Relaxed point defects in Ba3V4O13 (C2/c)

Each is one defect in a periodic cell, named by the atoms that it adds and removes. Nearby atoms may have rearranged, and its site needn't be the most stable one. Unless it was free, the lattice is the bulk crystal's, which may come from another functional.

Cl in place of one O atom (Ba18ClO77V24, charge +1), relaxed in r2SCAN:
120
Lattice="3.9701 0 -9.4421 -11.9928 0 -9.7776 7.9815 13.3176 0.1678" pbc="T T T"
V -2.316 8.687 -17.832
O -6.582 1.43 -17.425
O -1.038 8.173 -16.682
Ba -4.446 3.011 -16.166
O -3.635 5.666 -15.998
V 0.275 8.649 -15.561
O 0.515 12.52 -15.276
O -7.084 2.891 -15.103
O 0.808 7.231 -14.878
O -2.12 3.062 -14.784
O -2.14 11.923 -14.828
V -3.489 6.154 -14.382
O -3.876 7.932 -14.391
V -0.536 2.739 -14.298
O -0.209 9.831 -14.344
V -0.552 11.61 -14.325
O 4.222 12.374 -14.189
O -1.904 5.875 -13.885
O -4.798 1.629 -13.833
O -4.554 5.259 -13.416
O 3.41 9.761 -13.183
V -4.287 0.202 -13.135
V -4.348 9.053 -13.126
Ba -7.376 1.58 -12.878
O -0.368 3.238 -12.687
O -0.42 12.097 -12.712
Ba 0.46 5.965 -12.456
O -5.622 8.427 -12.273
O 2.393 12.891 -12.152
O 2.394 4.007 -12.053
Ba -3.121 12.26 -12.138
O -3.025 0.681 -11.963
Ba -3.006 3.556 -11.974
O -3.03 9.47 -11.993
O -8.436 3.968 -11.889
Ba 4.952 8.014 -11.814
O -0.429 8.442 -11.691
Ba -6.464 5.942 -11.486
O 7.513 12.859 -11.514
Ba 1.405 1.536 -11.312
O -5.649 3.164 -11.279
Ba 1.481 10.408 -11.295
O 2.33 7.656 -11.078
V -1.727 0.197 -10.826
V -1.71 9.057 -10.841
O -1.457 5.271 -10.575
Cl -9.091 0.521 -10.475
O 6.491 9.733 -10.405
O -1.184 1.623 -10.16
O -1.219 10.503 -10.176
O -4.116 5.83 -10.075
O 3.828 10.274 -9.892
O 3.802 1.526 -9.804
V -5.47 2.7 -9.654
O -5.794 0.916 -9.568
V -10.643 1.826 -9.578
V -2.527 6.134 -9.591
O -2.186 7.918 -9.592
O -5.727 9.846 -9.596
O 2.162 5.361 -9.459
V 2.518 7.148 -9.473
O 5.81 3.492 -9.408
V 5.415 10.591 -9.42
O 5.745 12.375 -9.416
V 10.486 11.64 -9.287
O -3.883 3.029 -9.188
O -3.901 12.033 -9.151
O -6.832 7.284 -9.097
O 4.116 7.448 -9.017
O 1.115 2.782 -8.873
O 1.111 11.682 -8.849
O -6.535 3.591 -8.685
O 1.457 8.011 -8.476
O 9.374 12.474 -8.32
V 1.663 4.216 -8.22
V 1.617 13.117 -8.167
O -2.358 5.634 -7.98
O 5.595 10.094 -7.808
Ba -1.534 2.91 -7.745
Ba -1.534 11.698 -7.692
Ba 6.468 7.411 -7.59
O -7.668 0.459 -7.538
O 0.418 4.86 -7.339
Ba -4.981 5.309 -7.262
O 8.408 9.343 -7.211
O 2.996 3.73 -7.119
Ba 2.962 9.764 -7.087
O -2.485 0.431 -6.991
Ba 2.821 0.848 -7.008
O -2.432 9.271 -6.997
O 2.897 12.65 -7.002
O 5.547 4.943 -6.893
Ba -0.493 7.333 -6.595
Ba 7.422 11.777 -6.458
O 0.257 1.203 -6.268
O 0.328 10.075 -6.349
V 4.305 4.277 -6.021
V 4.256 13.114 -5.927
O -3.432 3.593 -5.844
O 4.508 8.054 -5.679
O 4.811 11.689 -5.265
O 1.846 7.477 -5.167
O -4.176 0.955 -4.844
O 3.778 5.388 -4.77
V 0.491 1.74 -4.678
O 0.192 3.525 -4.707
V 3.44 7.173 -4.705
V 0.528 10.58 -4.742
O 2.097 1.423 -4.254
O 2.109 10.238 -4.267
O -0.851 6.086 -4.138
O 7.168 10.53 -3.973
O -0.543 0.906 -3.63
V -0.32 4.662 -3.467
O 3.618 7.631 -3.083
Ba 4.449 10.387 -2.856
O 0.997 5.129 -2.324
O 6.325 12.113 -1.462
V 2.328 4.659 -1.249
O 2.9 6.057 -0.576

Cl in place of one O atom (Ba18ClO77V24, charge -1), loosely relaxed in r2SCAN:
120
Lattice="3.9701 0 -9.4421 -11.9928 0 -9.7776 7.9815 13.3176 0.1678" pbc="T T T"
V -2.331 8.678 -17.834
O -6.549 1.379 -17.392
O -1.033 8.181 -16.697
Ba -4.486 2.988 -16.228
O -3.649 5.673 -15.996
V 0.282 8.65 -15.573
O 0.494 12.485 -15.293
O -7.099 2.899 -15.092
O 0.81 7.219 -14.896
O -2.147 3.054 -14.791
O -2.167 11.907 -14.803
V -3.491 6.159 -14.377
O -3.845 7.932 -14.356
V -0.56 2.738 -14.312
O -0.23 9.818 -14.346
V -0.57 11.592 -14.322
O 4.208 12.363 -14.171
O -1.9 5.862 -13.895
O -4.804 1.641 -13.836
O -4.558 5.273 -13.4
O 3.44 9.742 -13.163
V -4.298 0.214 -13.129
V -4.345 9.068 -13.101
Ba -7.4 1.604 -12.851
O -0.39 3.232 -12.699
O -0.414 12.076 -12.71
Ba 0.469 5.965 -12.468
O -5.618 8.418 -12.254
O 2.355 4.002 -12.058
Ba -3.104 12.31 -12.087
O 2.386 12.903 -12.133
O -3.019 0.695 -11.971
Ba -3.012 3.559 -11.983
O -3.029 9.51 -11.971
O -8.431 3.934 -11.914
Ba 4.951 7.942 -11.804
O -0.431 8.435 -11.702
Ba -6.505 5.932 -11.487
O 7.527 12.868 -11.536
Ba 1.444 1.544 -11.307
O -5.631 3.164 -11.271
Ba 1.47 10.42 -11.3
O 2.31 7.676 -11.072
V -1.714 0.207 -10.842
V -1.701 9.069 -10.839
O -1.467 5.276 -10.588
Cl -9.022 0.522 -10.466
O 6.47 9.72 -10.422
O -1.177 1.631 -10.162
O -1.197 10.505 -10.159
O -4.131 5.832 -10.076
O 3.799 1.507 -9.883
O 3.811 10.291 -9.881
O -5.75 0.92 -9.553
V -10.653 1.805 -9.563
V -5.445 2.699 -9.646
V -2.538 6.136 -9.596
O -2.201 7.91 -9.602
O -5.754 9.844 -9.605
O 2.134 5.388 -9.453
V 2.485 7.166 -9.466
O 5.877 3.489 -9.36
V 5.409 10.592 -9.428
O 5.752 12.367 -9.444
V 10.485 11.628 -9.293
O -3.854 3.033 -9.193
O -3.889 11.979 -9.171
O -6.828 7.26 -9.09
O 4.082 7.469 -9.002
O 1.101 2.794 -8.874
O 1.133 11.666 -8.845
O -6.506 3.59 -8.67
O 1.421 8.03 -8.47
O 9.388 12.466 -8.305
V 1.651 4.226 -8.214
V 1.646 13.104 -8.165
O -2.366 5.637 -7.983
O 5.596 10.1 -7.815
Ba -1.531 2.91 -7.738
Ba -1.538 11.753 -7.703
Ba 6.468 7.391 -7.631
O -7.618 0.452 -7.505
O 0.402 4.872 -7.331
Ba -4.991 5.329 -7.265
O 8.389 9.334 -7.208
O 2.985 3.745 -7.116
Ba 2.958 9.768 -7.094
O -2.459 0.43 -6.992
Ba 2.859 0.86 -7.031
O -2.421 9.298 -6.991
O 2.936 12.618 -7.015
O 5.543 4.962 -6.877
Ba -0.507 7.333 -6.57
Ba 7.441 11.773 -6.439
O 0.279 1.214 -6.3
O 0.329 10.082 -6.342
V 4.298 4.287 -6.016
O -3.457 3.596 -5.861
V 4.276 13.106 -5.933
O 4.515 8.061 -5.697
O 4.833 11.686 -5.255
O 1.849 7.504 -5.185
O -4.193 0.959 -4.87
O 3.764 5.413 -4.771
V 0.489 1.729 -4.695
O 0.181 3.499 -4.698
V 3.441 7.193 -4.717
V 0.539 10.58 -4.734
O 2.093 1.4 -4.26
O 2.137 10.267 -4.287
O -0.834 6.107 -4.112
O 7.165 10.54 -3.963
O -0.565 0.869 -3.684
V -0.327 4.656 -3.445
O 3.621 7.661 -3.098
Ba 4.464 10.387 -2.851
O 0.963 5.101 -2.303
O 6.32 12.108 -1.468
V 2.344 4.628 -1.224
O 2.887 6.073 -0.573

Cl in place of one O atom (Ba18ClO77V24, atomic moments summing to 0.9 μB), loosely relaxed in r2SCAN:
120
Lattice="3.9701 0 -9.4421 -11.9928 0 -9.7776 7.9815 13.3176 0.1678" pbc="T T T"
V -6.712 1.79 -18.997
V -2.319 8.671 -17.832
O -6.543 1.381 -17.374
O -1.036 8.163 -16.684
Ba -4.494 2.98 -16.234
O -3.648 5.669 -16
V 0.28 8.65 -15.569
O 0.495 12.482 -15.281
O -7.084 2.924 -15.07
O 0.825 7.234 -14.887
O -2.132 3.052 -14.797
O -2.164 11.902 -14.805
V -3.495 6.157 -14.384
O -3.859 7.938 -14.371
V -0.551 2.738 -14.303
O -0.227 9.807 -14.342
V -0.572 11.588 -14.318
O 4.213 12.376 -14.17
O -1.907 5.868 -13.895
O -4.802 1.635 -13.832
O -4.559 5.271 -13.41
O 3.435 9.749 -13.164
V -4.293 0.213 -13.125
V -4.339 9.063 -13.11
Ba -7.405 1.6 -12.851
O -0.39 3.238 -12.692
O -0.416 12.068 -12.708
Ba 0.465 5.962 -12.469
O -5.61 8.426 -12.258
O 2.366 4.008 -12.061
Ba -3.098 12.333 -12.069
O 2.394 12.906 -12.131
O -3.017 0.694 -11.963
Ba -3.012 3.565 -11.982
O -3.024 9.504 -11.978
O -8.424 3.952 -11.921
Ba 4.953 7.956 -11.806
O -0.43 8.445 -11.691
Ba -6.5 5.925 -11.49
O 7.524 12.867 -11.524
Ba 1.455 1.535 -11.301
O -5.628 3.154 -11.266
Ba 1.479 10.423 -11.293
O 2.312 7.663 -11.074
V -1.714 0.203 -10.831
V -1.707 9.064 -10.835
O -1.459 5.275 -10.578
Cl -9.005 0.531 -10.464
O 6.473 9.717 -10.409
O -1.169 1.622 -10.154
O -1.204 10.496 -10.154
O -4.12 5.826 -10.08
O 3.778 1.477 -9.908
O 3.816 10.292 -9.877
V -5.443 2.692 -9.642
V -2.533 6.133 -9.592
O -2.197 7.916 -9.597
O -5.738 9.821 -9.603
O -5.732 0.903 -9.546
O 2.149 5.374 -9.45
V 2.491 7.159 -9.467
O 5.861 3.502 -9.392
V 5.411 10.592 -9.421
O 5.756 12.373 -9.429
V 10.483 11.616 -9.291
O -3.857 3.036 -9.181
O -6.828 7.263 -9.091
O -3.905 11.983 -9.146
O 4.084 7.471 -9.004
O 1.106 2.797 -8.868
O 1.139 11.667 -8.838
O -6.51 3.578 -8.672
O 1.425 8.021 -8.475
O 9.371 12.448 -8.32
V 1.661 4.224 -8.21
V 1.656 13.1 -8.161
O -2.363 5.637 -7.98
O 5.595 10.1 -7.809
Ba -1.527 2.911 -7.737
Ba -1.542 11.777 -7.701
Ba 6.466 7.388 -7.639
O -7.608 0.447 -7.51
O 0.413 4.869 -7.331
Ba -4.989 5.303 -7.263
O 8.401 9.327 -7.215
O 2.986 3.74 -7.103
Ba 2.955 9.762 -7.092
O -2.475 0.429 -6.986
Ba 2.862 0.845 -7.046
O -2.435 9.295 -6.998
O 2.927 12.616 -6.992
O 5.538 4.962 -6.882
Ba -0.499 7.341 -6.579
Ba 7.435 11.777 -6.439
O 0.275 1.212 -6.308
O 0.323 10.087 -6.339
V 4.3 4.293 -6.011
V 4.271 13.108 -5.916
O -3.443 3.596 -5.844
O 4.523 8.072 -5.687
O 1.858 7.51 -5.192
O 4.836 11.693 -5.244
O -4.181 0.954 -4.847
O 3.774 5.419 -4.769
V 0.493 1.725 -4.705
O 0.183 3.501 -4.704
V 3.448 7.2 -4.714
V 0.535 10.584 -4.733
O 2.095 1.396 -4.274
O 2.128 10.264 -4.283
O -0.836 6.09 -4.128
O 7.16 10.526 -3.97
O -0.56 0.865 -3.696
V -0.321 4.651 -3.455
O 3.622 7.663 -3.093
Ba 4.454 10.384 -2.851
O 0.968 5.104 -2.322
O 6.326 12.083 -1.468
V 2.34 4.62 -1.229
O 2.894 6.058 -0.575

Cl in place of one O atom (Ba18ClO77V24, charge +1), relaxed in HSE06:
120
Lattice="3.9701 0 -9.4421 -11.9928 0 -9.7776 7.9815 13.3176 0.1678" pbc="T T T"
V -2.319 8.689 -17.821
O -6.584 1.431 -17.452
O -1.037 8.173 -16.68
Ba -4.439 3 -16.166
O -3.632 5.661 -15.97
V 0.28 8.649 -15.573
O 0.49 12.502 -15.3
O -7.082 2.914 -15.102
O 0.806 7.255 -14.874
O -2.117 3.049 -14.788
O -2.141 11.906 -14.821
V -3.478 6.151 -14.368
O -3.879 7.92 -14.356
O -0.208 9.836 -14.378
V -0.544 2.74 -14.315
V -0.561 11.606 -14.34
O 4.215 12.366 -14.155
O -1.905 5.884 -13.886
O -4.791 1.606 -13.83
O -4.524 5.266 -13.395
O 3.432 9.774 -13.156
V -4.29 0.199 -13.121
V -4.351 9.05 -13.114
Ba -7.371 1.594 -12.88
O -0.374 3.239 -12.717
O -0.421 12.087 -12.741
Ba 0.456 5.977 -12.456
O -5.617 8.441 -12.268
O 2.397 4.026 -12.061
Ba -3.13 12.242 -12.148
O 2.398 12.906 -12.148
O -3.024 0.669 -11.959
Ba -3.009 3.545 -11.971
O -3.028 9.465 -11.993
O -8.44 3.994 -11.898
Ba 4.949 8.008 -11.813
O -0.426 8.458 -11.695
Ba -6.459 5.958 -11.485
O 7.51 12.872 -11.518
Ba 1.407 1.549 -11.324
O -5.648 3.159 -11.252
Ba 1.489 10.421 -11.29
O 2.328 7.653 -11.047
V -1.702 9.054 -10.855
V -1.721 0.189 -10.833
O -1.491 5.282 -10.595
Cl -9.12 0.52 -10.495
O 6.461 9.739 -10.416
O -1.182 1.595 -10.16
O -1.222 10.481 -10.181
O -4.118 5.845 -10.073
O 3.829 10.29 -9.881
O 3.813 1.541 -9.805
V -10.649 1.84 -9.583
V -5.464 2.699 -9.64
V -2.54 6.136 -9.604
O -2.182 7.91 -9.628
O -5.723 9.853 -9.561
O -5.795 0.924 -9.53
V 2.523 7.149 -9.456
O 5.811 3.49 -9.441
O 2.158 5.371 -9.423
V 5.407 10.589 -9.425
O 5.752 12.363 -9.444
V 10.495 11.64 -9.276
O -3.887 3.017 -9.191
O -6.831 7.308 -9.095
O -3.905 12.022 -9.15
O 4.11 7.438 -9.018
O 1.121 2.803 -8.875
O 1.119 11.699 -8.846
O -6.507 3.581 -8.664
O 1.484 8.004 -8.451
O 9.399 12.46 -8.303
V 1.66 4.217 -8.209
V 1.615 13.115 -8.156
O -2.363 5.638 -8.008
O 5.593 10.1 -7.825
Ba -1.542 2.898 -7.748
Ba -1.537 11.685 -7.707
Ba 6.461 7.403 -7.589
O -7.663 0.44 -7.536
O 0.418 4.844 -7.34
Ba -4.981 5.314 -7.265
O 8.413 9.329 -7.209
O 2.996 3.74 -7.116
Ba 2.958 9.776 -7.079
O -2.491 0.415 -6.991
Ba 2.818 0.85 -7.008
O -2.436 9.257 -7.002
O 2.895 12.658 -6.994
O 5.547 4.932 -6.895
Ba -0.486 7.323 -6.597
Ba 7.424 11.764 -6.457
O 0.323 10.08 -6.317
O 0.26 1.205 -6.245
V 4.314 4.281 -6.031
O -3.458 3.582 -5.866
V 4.259 13.116 -5.932
O 4.482 8.05 -5.7
O 4.806 11.714 -5.255
O 1.852 7.471 -5.171
O -4.17 0.965 -4.871
O 3.784 5.4 -4.804
V 0.504 1.74 -4.669
O 0.196 3.516 -4.678
V 3.434 7.176 -4.721
V 0.53 10.581 -4.723
O 2.1 1.429 -4.267
O 2.1 10.251 -4.261
O -0.848 6.065 -4.149
O 7.167 10.505 -3.975
O -0.512 0.917 -3.617
V -0.323 4.663 -3.465
O 3.616 7.634 -3.114
Ba 4.44 10.394 -2.853
O 0.995 5.132 -2.33
O 6.326 12.108 -1.438
V 2.33 4.666 -1.266
O 2.895 6.042 -0.583

Cl in place of one O atom (Ba18ClO77V24, atomic moments summing to 0.9 μB), loosely relaxed in HSE06:
120
Lattice="3.9701 0 -9.4421 -11.9928 0 -9.7776 7.9815 13.3176 0.1678" pbc="T T T"
V -6.74 1.776 -19.001
V -2.325 8.669 -17.818
O -6.537 1.358 -17.384
O -1.035 8.163 -16.686
Ba -4.492 2.957 -16.246
O -3.649 5.672 -15.968
V 0.282 8.651 -15.58
O 0.461 12.457 -15.299
O -7.091 2.95 -15.071
O 0.825 7.258 -14.886
O -2.128 3.039 -14.801
O -2.173 11.882 -14.795
V -3.483 6.157 -14.367
O -0.234 9.807 -14.373
V -0.557 2.738 -14.323
O -3.852 7.932 -14.331
V -0.59 11.578 -14.329
O 4.202 12.368 -14.138
O -1.906 5.877 -13.896
O -4.797 1.613 -13.833
O -4.532 5.29 -13.382
V -4.296 0.213 -13.113
V -4.34 9.065 -13.095
O 3.455 9.765 -13.139
Ba -7.398 1.615 -12.853
O -0.394 3.242 -12.727
O -0.42 12.053 -12.734
Ba 0.459 5.974 -12.47
O -5.604 8.443 -12.253
O 2.376 4.033 -12.068
Ba -3.103 12.329 -12.067
O 2.396 12.923 -12.13
O -3.015 0.685 -11.962
Ba -3.013 3.555 -11.988
O -3.023 9.507 -11.972
O -8.416 3.984 -11.914
Ba 4.953 7.96 -11.805
O -0.431 8.462 -11.691
Ba -6.499 5.941 -11.489
O 7.522 12.878 -11.529
Ba 1.459 1.549 -11.311
Ba 1.487 10.438 -11.286
O -5.624 3.145 -11.244
O 2.314 7.659 -11.047
V -1.707 0.197 -10.843
V -1.7 9.066 -10.843
O -1.496 5.291 -10.602
Cl -9.02 0.543 -10.476
O 6.446 9.726 -10.42
O -1.168 1.594 -10.155
O -4.128 5.845 -10.077
O -1.199 10.472 -10.15
O 3.758 1.469 -9.924
O 3.821 10.306 -9.868
V -5.434 2.689 -9.633
V -2.55 6.137 -9.608
O -2.197 7.91 -9.631
O -5.745 9.821 -9.571
O -5.722 0.908 -9.508
V 2.502 7.16 -9.454
O 5.763 12.362 -9.462
O 5.867 3.522 -9.449
O 2.144 5.386 -9.414
V 5.405 10.591 -9.427
V 10.49 11.606 -9.278
O -3.859 3.028 -9.193
O -3.906 11.958 -9.151
O -6.83 7.282 -9.085
O 4.085 7.459 -9.008
O 1.103 2.824 -8.868
O 1.152 11.684 -8.834
O -6.481 3.565 -8.658
O 1.456 8.015 -8.456
O 9.4 12.426 -8.298
V 1.652 4.228 -8.197
V 1.663 13.097 -8.149
O -2.37 5.644 -8.011
O 5.596 10.107 -7.828
Ba -1.538 2.902 -7.745
Ba -1.543 11.781 -7.71
Ba 6.459 7.38 -7.635
O -7.591 0.426 -7.502
O 0.409 4.858 -7.328
Ba -4.994 5.302 -7.264
O 8.405 9.311 -7.209
O 2.981 3.748 -7.1
Ba 2.952 9.774 -7.086
O -2.471 0.413 -6.987
Ba 2.849 0.838 -7.029
O -2.442 9.286 -6.998
O 2.939 12.617 -6.991
O 5.532 4.951 -6.882
Ba -0.494 7.339 -6.586
Ba 7.442 11.765 -6.436
O 0.277 1.218 -6.289
O 0.318 10.09 -6.308
V 4.3 4.3 -6.019
O -3.467 3.584 -5.87
V 4.284 13.109 -5.924
O 4.497 8.067 -5.706
O 1.861 7.506 -5.192
O 4.841 11.718 -5.233
O -4.176 0.963 -4.882
O 3.772 5.432 -4.799
V 0.5 1.721 -4.699
O 0.185 3.494 -4.671
V 3.439 7.205 -4.729
V 0.535 10.586 -4.717
O 2.089 1.401 -4.274
O 2.118 10.279 -4.28
O -0.822 6.068 -4.14
O 7.158 10.502 -3.97
O -0.538 0.869 -3.693
V -0.318 4.653 -3.452
O 3.619 7.668 -3.123
Ba 4.445 10.394 -2.851
O 0.982 5.098 -2.325
O 6.326 12.071 -1.44
V 2.347 4.625 -1.242
O 2.896 6.042 -0.586
